Relaxed surfaces of UNi2As2 (P4/nmm)

Miller indices refer to the conventional cell with roughly a = 4.2 Å, c = 9.2 Å. A slab's termination, or an adsorbate's site, needn't be the most stable one. Unless it was free, the lattice is the bulk crystal's, which may come from another functional.

A (001) slab with N added as an adsorbate (8 As, 1 N, 8 Ni and 4 U atoms), relaxed in RPBE with the first 14 atoms held:
21
Lattice="5.9572 0 0 0 6.0372 0 0 0 24.6633" pbc="T T F"
As 2.979 1.509 6.716
As 0 4.528 6.716
Ni 1.489 0 7.581
Ni 4.468 3.019 7.581
U 4.468 0 8.772
U 1.489 3.019 8.772
As 1.489 0 9.874
As 4.468 3.019 9.874
Ni 0 1.509 11.082
Ni 2.979 1.509 11.082
Ni 0 4.528 11.082
Ni 2.979 4.528 11.082
As 4.468 0 12.289
As 1.489 3.019 12.289
U 4.559 3.121 13.539
U 1.398 5.935 13.539
N 0 4.528 14.327
Ni 1.37 3.147 14.646
Ni 4.586 5.91 14.646
As 0 1.51 15.536
As 2.978 4.528 15.561

A (001) slab with O added as an adsorbate (8 As, 8 Ni, 1 O and 4 U atoms), relaxed in RPBE with the first 14 atoms held:
21
Lattice="5.9572 0 0 0 6.0372 0 0 0 24.6633" pbc="T T F"
As 2.979 1.509 6.716
As 0 4.528 6.716
Ni 1.489 0 7.581
Ni 4.468 3.019 7.581
U 4.468 0 8.772
U 1.489 3.019 8.772
As 1.489 0 9.874
As 4.468 3.019 9.874
Ni 0 1.509 11.082
Ni 2.979 1.509 11.082
Ni 0 4.528 11.082
Ni 2.979 4.528 11.082
As 4.468 0 12.289
As 1.489 3.019 12.289
U 4.555 3.115 13.583
U 1.402 5.941 13.583
O 0 4.528 14.432
Ni 1.455 3.06 14.629
Ni 4.502 5.996 14.629
As 0 1.509 15.567
As 2.979 4.527 15.588

A (001) slab (8 As, 8 Ni and 4 U atoms), relaxed in RPBE with the first 14 atoms held:
20
Lattice="5.9572 0 0 0 6.0372 0 0 0 24.6633" pbc="T T F"
As 2.979 1.509 6.716
As 0 4.528 6.716
Ni 1.489 0 7.581
Ni 4.468 3.019 7.581
U 4.468 0 8.772
U 1.489 3.019 8.772
As 1.489 0 9.874
As 4.468 3.019 9.874
Ni 0 1.509 11.082
Ni 2.979 1.509 11.082
Ni 0 4.528 11.082
Ni 2.979 4.528 11.082
As 4.468 0 12.289
As 1.489 3.019 12.289
U 1.489 0 13.391
U 4.468 3.019 13.391
Ni 4.469 -0.001 14.582
Ni 1.489 3.019 14.582
As 0 1.509 15.448
As 2.979 4.528 15.447
